Relaxed structures: P63/mmc Lu(10-10) on Pm-3m SrTiO3(100)

5 cells of Lu(10-10) on 6 of SrTiO3(100), with [2-423] along [012]; the film is strained by −0.3% and −4.1% in the plane and +1.4% along its normal. The learned potential PET-MAD placed the film on the substrate, for up to three pairs of terminations. DFT then relaxed up to 6 Å on each side of the interface, with the rest of the substrate held and the rest of the film rigid, and the same atoms of each slab alone.

The strained slab of P63/mmc Lu(10-10) alone (Lu40), relaxed in r2SCAN+rVV10:
40
Lattice="3.902 7.804 0 -7.804 7.804 0 0 0 23.04" pbc="T T F"
Lu -1.058 5.636 6.476
Lu 2.063 7.197 6.476
Lu -6.521 8.757 6.476
Lu -3.4 10.318 6.476
Lu -0.278 11.879 6.476
Lu -1.449 2.514 7.591
Lu 1.672 4.075 7.591
Lu -3.79 7.197 7.591
Lu -0.669 8.757 7.591
Lu -3.01 13.44 7.591
Lu -2.62 4.856 9.415
Lu 0.501 6.416 9.415
Lu 3.623 7.977 9.415
Lu -4.961 9.538 9.415
Lu -1.84 11.099 9.415
Lu 0.112 3.296 10.474
Lu -5.351 6.417 10.474
Lu -2.229 7.978 10.474
Lu 0.893 9.539 10.474
Lu -4.57 12.661 10.474
Lu -1.063 5.635 12.521
Lu 2.058 7.196 12.521
Lu -6.526 8.757 12.521
Lu -3.405 10.318 12.521
Lu -0.283 11.878 12.521
Lu -1.447 2.516 13.566
Lu 1.674 4.077 13.566
Lu -3.788 7.198 13.566
Lu -0.667 8.759 13.566
Lu -3.008 13.441 13.566
Lu -2.627 4.852 15.417
Lu 0.494 6.413 15.417
Lu 3.616 7.974 15.417
Lu -4.969 9.534 15.417
Lu -1.847 11.095 15.417
Lu 0.104 3.291 16.499
Lu -5.359 6.412 16.499
Lu -2.237 7.973 16.499
Lu 0.884 9.534 16.499
Lu -4.579 12.655 16.499

The interface (Lu40O90Sr30Ti30), relaxed in r2SCAN+rVV10:
190
Lattice="3.902 7.804 0 -7.804 7.804 0 0 0 43.2" pbc="T T F"
O 0.046 1.98 6.559
O -1.913 3.937 6.552
Ti -2.012 5.806 6.646
Ti 1.89 5.806 6.646
O -3.856 5.881 6.559
O 0.046 5.881 6.559
O -5.815 7.839 6.552
O -1.913 7.839 6.552
O 1.989 7.839 6.552
Ti -5.914 9.708 6.646
Ti -2.012 9.708 6.646
Ti 1.89 9.708 6.646
O -3.856 9.783 6.559
O 0.046 9.783 6.559
O -5.815 11.741 6.552
O -1.913 11.741 6.552
Ti -2.012 13.61 6.646
O -3.856 13.685 6.559
Sr -0.035 3.886 8.386
Sr -3.937 7.787 8.386
Sr -0.035 7.788 8.386
Sr 3.867 7.787 8.386
Sr -3.937 11.69 8.386
Sr -0.035 11.69 8.386
O -1.932 1.957 8.487
O -5.834 5.859 8.487
O -1.932 5.859 8.487
O 1.97 5.859 8.487
O -5.834 9.761 8.487
O -1.932 9.761 8.487
O 0.022 1.952 10.437
O -1.923 3.902 10.438
O -3.88 5.854 10.437
O 0.022 5.854 10.437
O -5.825 7.804 10.438
O -1.923 7.804 10.438
O 1.979 7.804 10.438
O -3.88 9.756 10.437
O 0.022 9.756 10.437
O -5.825 11.707 10.438
O -1.923 11.707 10.438
O -3.88 13.658 10.437
Ti -1.994 5.85 10.455
Ti 1.908 5.85 10.455
Ti -5.896 9.752 10.455
Ti -1.994 9.752 10.455
Ti 1.908 9.752 10.455
Ti -1.994 13.654 10.455
Sr 0 0 12.376
O -1.951 1.951 12.376
Sr -3.902 3.902 12.376
Sr 0 3.902 12.376
O -5.853 5.853 12.376
O -1.951 5.853 12.376
O 1.951 5.853 12.376
Sr -3.902 7.804 12.376
Sr 0 7.804 12.376
O -5.853 9.755 12.376
O -1.951 9.755 12.376
Sr -3.902 11.706 12.376
Ti -1.951 1.951 14.327
O 0 1.951 14.327
O -1.951 3.902 14.327
O 1.951 3.902 14.327
Ti -5.853 5.853 14.327
O -3.902 5.853 14.327
Ti -1.951 5.853 14.327
O 0 5.853 14.327
Ti 1.951 5.853 14.327
O -5.853 7.804 14.327
O -1.951 7.804 14.327
O 1.951 7.804 14.327
Ti -5.853 9.755 14.327
O -3.902 9.755 14.327
Ti -1.951 9.755 14.327
O 0 9.755 14.327
O -1.951 11.706 14.327
O -3.902 13.657 14.327
Sr 0 0 16.278
O -1.951 1.951 16.278
Sr -3.902 3.902 16.278
Sr 0 3.902 16.278
O -5.853 5.853 16.278
O -1.951 5.853 16.278
O 1.951 5.853 16.278
Sr -3.902 7.804 16.278
Sr 0 7.804 16.278
O -5.853 9.755 16.278
O -1.951 9.755 16.278
Sr -3.902 11.706 16.278
Ti -1.951 1.951 18.229
O 0 1.951 18.229
O -1.951 3.902 18.229
O 1.951 3.902 18.229
Ti -5.853 5.853 18.229
O -3.902 5.853 18.229
Ti -1.951 5.853 18.229
O 0 5.853 18.229
Ti 1.951 5.853 18.229
O -5.853 7.804 18.229
O -1.951 7.804 18.229
O 1.951 7.804 18.229
Ti -5.853 9.755 18.229
O -3.902 9.755 18.229
Ti -1.951 9.755 18.229
O 0 9.755 18.229
O -1.951 11.706 18.229
O -3.902 13.657 18.229
Sr -3.9 3.904 20.116
Sr -0.006 3.905 20.124
Sr -3.903 7.801 20.108
Sr 0.006 7.799 20.117
Sr 3.893 7.803 20.121
Sr -3.902 11.712 20.109
O -1.945 1.949 20.223
O -1.935 5.849 20.213
O 1.942 5.846 20.221
O -5.87 9.758 20.223
O -1.953 9.768 20.215
O -1.956 13.659 20.213
Ti -1.96 5.849 22.103
Ti 1.96 5.845 22.118
Ti -5.857 5.867 22.099
O -3.91 5.865 22.143
Ti -1.945 9.749 22.087
Ti -5.863 9.769 22.097
Ti 1.937 9.753 22.122
O -0.002 1.964 22.23
O -1.963 3.905 22.198
O 0.001 5.837 22.22
O -5.869 7.818 22.188
O -1.949 7.812 22.162
O 1.95 7.794 22.193
O -0.015 9.75 22.175
O -3.904 9.761 22.163
O -5.855 11.697 22.192
O -1.947 11.707 22.202
O -3.894 13.655 22.162
Sr -3.921 7.845 23.812
Sr -3.87 11.684 23.823
Sr -0.003 0.03 23.891
Sr -0.016 3.896 23.924
Sr -0.01 7.757 23.864
Sr -0.027 11.719 23.866
O 2.052 5.784 24.242
O -2.028 5.916 24.203
O 1.871 9.737 24.203
O -5.833 5.899 24.26
O -1.998 9.728 24.342
O -5.778 9.775 24.35
Lu -2.168 6.046 26.221
Lu 1.657 9.659 26.226
Lu 2.239 5.68 26.271
Lu -5.8 5.981 26.306
Lu -2.025 9.711 26.393
Lu -5.697 9.773 26.4
Lu -0.371 3.956 27.764
Lu -0.141 0.3 28.013
Lu 0.328 7.233 28.036
Lu -3.836 4.012 28.094
Lu -3.912 7.424 28.968
Lu -2.884 13.351 29.647
Lu 1.792 4.153 29.699
Lu -1.625 2.401 30.036
Lu -0.812 9.144 29.988
Lu -1.156 5.759 30.661
Lu -6.507 8.8 30.811
Lu 2.053 7.166 30.852
Lu -3.477 10.412 30.978
Lu -4.176 4.353 31.095
Lu 0.047 3.412 32.874
Lu -5.416 6.534 32.874
Lu -2.295 8.094 32.874
Lu 0.827 9.655 32.874
Lu -4.636 12.777 32.874
Lu -2.678 4.975 33.919
Lu 0.443 6.536 33.919
Lu 3.565 8.096 33.919
Lu -5.019 9.657 33.919
Lu -1.898 11.218 33.919
Lu -1.517 2.629 35.77
Lu 1.604 4.19 35.77
Lu -3.858 7.311 35.77
Lu -0.737 8.872 35.77
Lu -3.078 13.554 35.77
Lu -1.127 5.75 36.852
Lu 1.994 7.311 36.852
Lu -6.59 8.871 36.852
Lu -3.469 10.432 36.852
Lu -0.347 11.993 36.852
